Relaxed structures from a DFT study of Sn on Ga's site at the Ga core of the Lomer edge dislocation in GaP (F-43m)

They can include metastable forms and reference structures, such as a clean host or a free molecule. Learned potentials proposed many of the starting structures, and made any amorphous part.

The defect in the dipole's cell (Ga279P280Sn, charge +1), relaxed in r2SCAN:
560
Lattice="19.1433 -19.3605 -1.9294 19.1434 19.3605 1.9258 0 0 15.4207" pbc="T T T"
Ga 19.164 -17.303 -0.002
P 17.362 -15.868 -0.002
P 21.179 -15.92 -0.002
Ga 19.655 -11.773 -0.002
Ga 23.49 -11.803 0
Ga 15.908 -11.671 -0.001
Ga 12.146 -11.507 -0.001
P 25.488 -10.453 -0.001
P 21.592 -10.388 -0.002
P 10.207 -10.254 -0.001
P 14.077 -10.261 -0.001
P 17.82 -10.337 -0.001
Ga 8.294 -6.415 -0.001
Ga 12.118 -6.418 -0.001
Ga 15.874 -6.315 -0.001
Ga 19.599 -6.228 -0.001
Ga 23.455 -6.21 -0.002
Ga 27.381 -6.124 -0.002
Ga 31.323 -6.123 -0.002
P 10.208 -5.16 0
P 6.458 -5.026 0
P 13.956 -5.029 0
P 17.663 -4.848 0.001
P 21.473 -4.831 -0.002
P 25.358 -4.771 -0.003
P 33.346 -4.77 -0.003
P 29.352 -4.655 -0.003
Ga 8.977 -1.2 -0.001
Ga 11.397 -1.222 0.011
Ga 5.301 -0.804 0.003
Ga 15.146 -0.83 0.006
Ga 1.458 -0.718 0
Ga 18.968 -0.726 0.001
Ga 22.842 -0.673 -0.002
Ga 35.865 -0.67 -0.003
Ga 26.788 -0.576 -0.003
Ga 31.918 -0.575 -0.003
P 13.006 0.455 0.099
P 18.784 -18.648 1.926
Ga 21.393 -14.553 1.926
Ga 17.581 -14.508 1.926
P 23.403 -13.201 1.926
P 19.541 -13.14 1.926
P 15.835 -12.995 1.926
Ga 10.207 -8.965 1.927
Ga 14.068 -8.969 1.926
Ga 17.824 -8.999 1.926
Ga 21.6 -9 1.926
Ga 25.485 -9.021 1.927
Ga 29.351 -9.027 1.927
P 8.273 -7.704 1.926
P 12.141 -7.705 1.927
P 15.948 -7.627 1.927
P 19.692 -7.594 1.927
P 23.531 -7.613 1.926
P 27.418 -7.561 1.925
Ga 10.202 -3.888 1.931
Ga 6.571 -3.72 1.928
Ga 13.839 -3.725 1.927
Ga 17.478 -3.495 1.93
Ga 21.294 -3.457 1.926
Ga 25.229 -3.373 1.925
Ga 33.477 -3.371 1.925
Ga 29.353 -3.222 1.925
P 8.447 -2.432 1.93
P 11.963 -2.437 1.939
P 4.911 -2.135 1.932
P 15.505 -2.143 1.941
P 19.292 -2.07 1.929
P 23.149 -2.034 1.926
P 35.554 -2.033 1.924
P 27.156 -1.927 1.925
P 31.548 -1.927 1.925
Ga 7.838 1.831 1.932
Ga 3.875 2.01 1.929
Ga 16.538 2.014 1.933
Ga 20.396 2.058 1.927
Ga 24.179 2.118 1.926
Ga 34.524 2.119 1.924
Ga 27.702 2.576 1.925
Ga 31.001 2.576 1.925
P 10.203 2.992 1.933
P 5.981 3.333 1.929
P 14.427 3.334 1.932
P 18.378 3.442 1.928
P 22.197 3.493 1.926
P 25.759 3.772 1.925
P 32.943 3.772 1.924
P 29.351 4.122 1.925
Ga 8.264 7.428 1.935
Ga 12.147 7.431 1.936
Ga 16.071 7.568 1.934
Ga 19.905 7.591 1.927
Ga 23.651 7.691 1.925
Ga 27.412 7.854 1.925
P 10.206 8.888 1.928
P 14.068 8.91 1.928
P 17.97 8.977 1.928
P 21.74 9.025 1.926
P 25.481 9.101 1.925
Ga 23.684 13.049 1.925
Ga 19.963 13.138 1.926
Ga 16.107 13.154 1.927
P 18.087 14.533 1.926
P 21.898 14.518 1.926
Ga 12.541 1.863 1.974
Ga 19.165 -17.302 3.853
P 17.363 -15.868 3.853
P 21.18 -15.92 3.853
Ga 19.655 -11.773 3.853
Ga 23.492 -11.804 3.853
Ga 15.908 -11.671 3.854
Ga 12.146 -11.507 3.854
P 25.491 -10.455 3.853
P 21.593 -10.389 3.853
P 10.207 -10.255 3.854
P 14.077 -10.261 3.853
P 17.82 -10.338 3.853
Ga 8.292 -6.417 3.855
Ga 12.119 -6.417 3.855
Ga 15.873 -6.314 3.854
Ga 19.597 -6.226 3.854
Ga 23.453 -6.209 3.853
Ga 27.381 -6.124 3.853
Ga 31.323 -6.122 3.852
P 10.206 -5.164 3.857
P 6.458 -5.026 3.855
P 13.956 -5.027 3.856
P 17.661 -4.846 3.857
P 21.472 -4.83 3.854
P 25.357 -4.771 3.853
P 33.346 -4.769 3.852
P 29.352 -4.655 3.853
Ga 8.991 -1.189 3.855
Ga 11.411 -1.187 3.859
Ga 5.315 -0.793 3.856
Ga 15.095 -0.79 3.859
Ga 1.462 -0.716 3.855
Ga 18.953 -0.717 3.854
Ga 22.836 -0.671 3.853
Ga 35.867 -0.67 3.852
Ga 26.786 -0.575 3.853
Ga 31.918 -0.574 3.852
P 7.42 0.514 3.857
P 12.987 0.515 3.866
P 3.514 0.665 3.856
P 16.898 0.666 3.856
P 20.774 0.712 3.854
P 24.66 0.785 3.853
P 34.043 0.786 3.852
P 28.231 1.296 3.852
P 30.471 1.296 3.852
Ga 10.206 4.465 3.863
Ga 6.147 4.718 3.857
Ga 14.265 4.726 3.861
Ga 18.165 4.811 3.855
Ga 21.978 4.853 3.854
Ga 25.66 5.093 3.853
Ga 33.042 5.093 3.852
Ga 29.351 5.368 3.852
P 8.245 5.973 3.856
P 12.168 5.976 3.856
P 16.155 6.162 3.855
P 20.018 6.222 3.854
P 23.723 6.367 3.853
P 27.418 6.573 3.853
P 31.284 6.573 3.852
Ga 14.075 10.343 3.856
Ga 17.961 10.366 3.856
Ga 21.734 10.365 3.853
Ga 25.49 10.393 3.853
P 23.611 11.735 3.853
P 12.141 11.8 3.855
P 16.028 11.75 3.854
P 19.869 11.771 3.854
Ga 18.268 15.908 3.854
Ga 22.085 15.873 3.855
P 20.269 17.294 3.854
P 18.784 -18.648 5.781
Ga 21.393 -14.553 5.78
Ga 17.581 -14.508 5.781
P 23.403 -13.201 5.78
P 19.541 -13.14 5.78
P 15.835 -12.995 5.781
Ga 10.207 -8.966 5.782
Ga 14.068 -8.97 5.781
Ga 17.824 -8.999 5.781
Ga 21.6 -9 5.78
Ga 25.485 -9.021 5.778
Ga 29.351 -9.027 5.778
P 8.272 -7.707 5.782
P 12.141 -7.707 5.781
P 15.948 -7.628 5.781
P 19.692 -7.594 5.781
P 23.531 -7.613 5.78
P 27.418 -7.562 5.78
Ga 10.205 -3.881 5.782
Ga 6.574 -3.717 5.782
Ga 13.836 -3.717 5.781
Ga 17.47 -3.486 5.781
Ga 21.29 -3.455 5.781
Ga 25.227 -3.372 5.78
Ga 33.477 -3.371 5.78
Ga 29.353 -3.222 5.78
P 8.448 -2.429 5.781
P 11.962 -2.428 5.782
P 4.915 -2.131 5.782
P 15.497 -2.131 5.781
P 19.287 -2.067 5.781
P 23.147 -2.034 5.781
P 35.555 -2.032 5.779
P 27.155 -1.927 5.78
P 31.548 -1.927 5.78
Ga 7.851 1.834 5.782
Ga 12.551 1.843 5.782
Ga 3.879 2.012 5.782
Ga 16.532 2.016 5.781
Ga 20.393 2.059 5.781
Ga 24.178 2.118 5.781
Ga 34.525 2.119 5.779
Ga 27.702 2.576 5.78
Ga 31.001 2.576 5.78
P 10.206 2.989 5.782
P 5.985 3.332 5.782
P 14.425 3.333 5.782
P 18.376 3.441 5.781
P 22.195 3.492 5.781
P 25.758 3.772 5.78
P 32.943 3.772 5.78
P 29.351 4.122 5.78
Ga 8.268 7.422 5.782
Ga 12.147 7.426 5.782
Ga 16.067 7.561 5.782
Ga 19.904 7.59 5.781
Ga 23.651 7.691 5.78
Ga 27.412 7.854 5.78
P 10.207 8.886 5.782
P 14.068 8.908 5.782
P 17.967 8.974 5.781
P 21.739 9.025 5.78
P 25.481 9.1 5.78
Ga 23.684 13.049 5.781
Ga 19.963 13.139 5.781
Ga 16.108 13.155 5.782
P 18.088 14.534 5.781
P 21.898 14.518 5.782
Ga 19.163 -17.302 7.708
P 17.362 -15.868 7.708
P 21.179 -15.92 7.708
Ga 19.655 -11.773 7.708
Ga 23.49 -11.803 7.706
Ga 15.908 -11.671 7.709
Ga 12.146 -11.507 7.709
P 25.488 -10.453 7.706
P 21.592 -10.389 7.707
P 10.207 -10.255 7.709
P 14.077 -10.261 7.709
P 17.82 -10.338 7.708
Ga 8.292 -6.418 7.708
Ga 12.119 -6.418 7.708
Ga 15.873 -6.314 7.708
Ga 19.598 -6.226 7.707
Ga 23.454 -6.21 7.707
Ga 27.381 -6.124 7.707
Ga 31.323 -6.123 7.707
P 10.205 -5.164 7.705
P 6.458 -5.026 7.708
P 13.956 -5.028 7.706
P 17.661 -4.846 7.705
P 21.472 -4.83 7.707
P 25.357 -4.771 7.707
P 33.346 -4.77 7.707
P 29.352 -4.655 7.707
Ga 8.991 -1.19 7.707
Ga 11.411 -1.187 7.704
Ga 5.315 -0.793 7.708
Ga 15.095 -0.79 7.704
Ga 1.462 -0.716 7.71
Ga 18.953 -0.717 7.708
Ga 22.836 -0.671 7.708
Ga 35.867 -0.67 7.707
Ga 26.786 -0.575 7.708
Ga 31.918 -0.574 7.707
P 7.42 0.514 7.707
P 12.987 0.514 7.697
P 3.514 0.665 7.709
P 16.897 0.666 7.707
P 20.774 0.713 7.708
P 24.66 0.785 7.708
P 34.043 0.786 7.707
P 28.231 1.296 7.707
P 30.471 1.296 7.707
Ga 10.206 4.465 7.701
Ga 6.147 4.718 7.707
Ga 14.265 4.725 7.703
Ga 18.165 4.811 7.707
Ga 21.978 4.853 7.708
Ga 25.66 5.094 7.708
Ga 33.042 5.093 7.707
Ga 29.351 5.368 7.707
P 8.245 5.973 7.708
P 12.168 5.976 7.707
P 16.155 6.162 7.708
P 20.018 6.222 7.708
P 23.723 6.367 7.708
P 27.418 6.573 7.708
P 31.284 6.573 7.707
Ga 14.075 10.342 7.707
Ga 17.961 10.366 7.707
Ga 21.734 10.364 7.708
Ga 25.488 10.391 7.708
P 16.028 11.75 7.709
P 23.61 11.735 7.708
P 12.141 11.8 7.709
P 19.868 11.771 7.708
Ga 18.269 15.908 7.709
Ga 22.088 15.876 7.709
P 20.27 17.295 7.708
P 18.781 -18.648 9.636
Ga 21.39 -14.553 9.635
Ga 17.58 -14.508 9.636
P 23.4 -13.199 9.634
P 19.54 -13.139 9.636
P 15.835 -12.994 9.636
Ga 10.207 -8.965 9.637
Ga 14.068 -8.969 9.636
Ga 17.824 -8.999 9.636
Ga 21.6 -9 9.635
Ga 25.485 -9.022 9.634
Ga 29.351 -9.027 9.633
P 8.273 -7.704 9.637
P 12.141 -7.705 9.636
P 15.948 -7.627 9.636
P 19.692 -7.594 9.635
P 23.532 -7.613 9.635
P 27.418 -7.562 9.635
Ga 10.202 -3.889 9.632
Ga 6.571 -3.72 9.636
Ga 13.839 -3.726 9.635
Ga 17.478 -3.495 9.632
Ga 21.295 -3.457 9.635
Ga 25.229 -3.373 9.635
Ga 33.477 -3.371 9.635
Ga 29.353 -3.223 9.635
P 8.447 -2.432 9.632
P 11.963 -2.438 9.623
P 4.911 -2.135 9.633
P 15.504 -2.143 9.622
P 19.292 -2.07 9.633
P 23.149 -2.034 9.635
P 35.554 -2.033 9.634
P 27.156 -1.928 9.635
P 31.548 -1.927 9.635
Ga 7.838 1.831 9.631
Ga 12.541 1.863 9.59
Ga 3.875 2.01 9.636
Ga 16.537 2.014 9.629
Ga 20.396 2.058 9.635
Ga 24.179 2.118 9.636
Ga 34.524 2.119 9.634
Ga 27.702 2.576 9.635
Ga 31.001 2.576 9.635
P 10.203 2.992 9.631
P 5.981 3.333 9.635
P 14.427 3.334 9.632
P 18.378 3.442 9.635
P 22.196 3.493 9.636
P 25.759 3.772 9.635
P 32.943 3.772 9.635
P 29.351 4.122 9.635
Ga 8.264 7.429 9.629
Ga 12.147 7.431 9.627
Ga 16.07 7.567 9.629
Ga 19.905 7.591 9.635
Ga 23.651 7.691 9.635
Ga 27.412 7.854 9.635
P 10.206 8.888 9.636
P 14.068 8.91 9.635
P 17.969 8.976 9.635
P 21.739 9.025 9.635
P 25.481 9.1 9.636
Ga 23.684 13.049 9.635
Ga 19.963 13.139 9.636
Ga 16.107 13.154 9.636
P 18.088 14.533 9.636
P 21.898 14.518 9.635
P 13.006 0.455 11.464
Ga 10.196 4.498 11.522
Ga 14.272 4.749 11.533
Ga 19.159 -17.303 11.564
P 17.359 -15.867 11.563
P 21.171 -15.918 11.563
Ga 19.655 -11.773 11.563
Ga 23.491 -11.804 11.563
Ga 15.908 -11.671 11.564
Ga 12.146 -11.506 11.564
P 25.49 -10.454 11.563
P 21.592 -10.389 11.563
P 10.207 -10.254 11.564
P 14.077 -10.261 11.564
P 17.82 -10.337 11.564
Ga 8.294 -6.415 11.565
Ga 12.118 -6.418 11.563
Ga 15.874 -6.315 11.564
Ga 19.6 -6.228 11.562
Ga 23.455 -6.21 11.563
Ga 27.382 -6.124 11.563
Ga 31.323 -6.123 11.563
P 10.208 -5.16 11.564
P 6.458 -5.026 11.564
P 13.956 -5.029 11.563
P 17.663 -4.848 11.561
P 21.473 -4.831 11.563
P 25.358 -4.771 11.563
P 33.346 -4.77 11.562
P 29.352 -4.655 11.563
Ga 8.977 -1.199 11.563
Ga 11.398 -1.224 11.552
Ga 5.302 -0.804 11.561
Ga 15.146 -0.831 11.557
Ga 1.458 -0.718 11.565
Ga 18.968 -0.725 11.561
Ga 22.841 -0.673 11.563
Ga 35.865 -0.67 11.562
Ga 26.788 -0.576 11.563
Ga 31.918 -0.575 11.562
P 7.407 0.503 11.553
P 3.509 0.664 11.564
P 16.912 0.662 11.555
P 20.78 0.712 11.562
P 24.663 0.785 11.563
P 34.041 0.786 11.562
P 28.232 1.296 11.563
P 30.471 1.296 11.563
Ga 6.14 4.718 11.557
Ga 18.17 4.811 11.559
Ga 21.98 4.853 11.563
Ga 25.661 5.094 11.563
Ga 33.041 5.093 11.562
Ga 29.351 5.368 11.563
P 8.235 5.984 11.56
P 12.169 5.984 11.562
P 16.163 6.172 11.559
P 20.02 6.223 11.563
P 23.724 6.367 11.563
P 27.418 6.573 11.563
P 31.284 6.573 11.562
Ga 14.075 10.342 11.563
Ga 17.961 10.365 11.563
Ga 21.734 10.364 11.563
Ga 25.49 10.393 11.563
P 16.028 11.75 11.564
P 23.611 11.735 11.563
P 12.141 11.8 11.564
P 19.868 11.77 11.563
Ga 18.268 15.908 11.564
Ga 22.085 15.873 11.562
P 20.269 17.294 11.563
P 18.781 -18.648 13.492
Ga 21.39 -14.553 13.492
Ga 17.58 -14.508 13.491
P 23.4 -13.198 13.492
P 19.54 -13.139 13.491
P 15.835 -12.994 13.492
Ga 10.207 -8.965 13.492
Ga 14.068 -8.97 13.492
Ga 17.825 -8.999 13.492
Ga 21.6 -9 13.491
Ga 25.485 -9.022 13.491
Ga 29.351 -9.027 13.492
P 8.273 -7.704 13.492
P 12.141 -7.705 13.492
P 15.948 -7.628 13.492
P 19.692 -7.594 13.491
P 23.532 -7.614 13.491
P 27.418 -7.562 13.491
Ga 10.208 -3.883 13.492
Ga 6.57 -3.722 13.492
Ga 13.837 -3.728 13.492
Ga 17.485 -3.501 13.491
Ga 21.296 -3.458 13.491
Ga 25.23 -3.373 13.49
Ga 33.477 -3.372 13.49
Ga 29.353 -3.223 13.49
P 8.447 -2.434 13.491
P 11.969 -2.427 13.492
P 15.508 -2.151 13.492
P 4.911 -2.135 13.493
P 19.294 -2.071 13.491
P 23.15 -2.035 13.491
P 35.554 -2.033 13.49
P 27.156 -1.928 13.49
P 31.548 -1.927 13.49
Ga 7.756 1.798 13.492
Sn 12.499 1.86 13.492
Ga 3.86 2.008 13.493
Ga 16.59 1.989 13.492
Ga 20.407 2.056 13.491
Ga 24.183 2.118 13.491
Ga 34.523 2.118 13.49
Ga 27.703 2.576 13.49
Ga 31.001 2.576 13.49
P 10.095 3.061 13.492
P 5.956 3.344 13.492
P 14.519 3.399 13.493
P 18.395 3.449 13.492
P 22.203 3.494 13.491
P 25.761 3.773 13.49
P 32.943 3.772 13.49
P 29.352 4.123 13.49
Ga 8.267 7.428 13.492
Ga 12.147 7.433 13.492
Ga 16.067 7.566 13.492
Ga 19.905 7.591 13.491
Ga 23.651 7.691 13.491
Ga 27.412 7.854 13.491
P 10.207 8.888 13.492
P 14.068 8.91 13.492
P 17.968 8.975 13.492
P 21.739 9.025 13.491
P 25.481 9.101 13.491
Ga 23.683 13.049 13.49
Ga 19.962 13.138 13.491
Ga 16.107 13.154 13.492
P 18.087 14.533 13.491
P 21.897 14.518 13.491
P 7.407 0.503 15.432
P 3.509 0.664 15.422
P 16.913 0.662 15.428
P 20.78 0.712 15.42
P 24.663 0.785 15.419
P 34.041 0.786 15.417
P 28.232 1.296 15.418
P 30.471 1.296 15.418
Ga 6.14 4.719 15.428
Ga 18.17 4.811 15.424
Ga 21.98 4.853 15.42
Ga 25.661 5.094 15.418
Ga 33.041 5.093 15.418
Ga 29.351 5.368 15.418
P 8.235 5.984 15.425
P 12.169 5.985 15.423
P 16.164 6.173 15.425
P 20.02 6.223 15.42
P 23.724 6.367 15.418
P 27.419 6.573 15.418
P 31.284 6.573 15.418
Ga 14.075 10.343 15.421
Ga 17.961 10.365 15.42
Ga 21.734 10.364 15.419
Ga 25.49 10.393 15.418
P 16.028 11.75 15.42
P 23.611 11.735 15.418
P 12.141 11.8 15.42
P 19.868 11.77 15.419
Ga 18.268 15.907 15.419
Ga 22.084 15.872 15.419
P 20.269 17.294 15.419
Ga 10.196 4.498 15.462
Ga 14.272 4.752 15.454
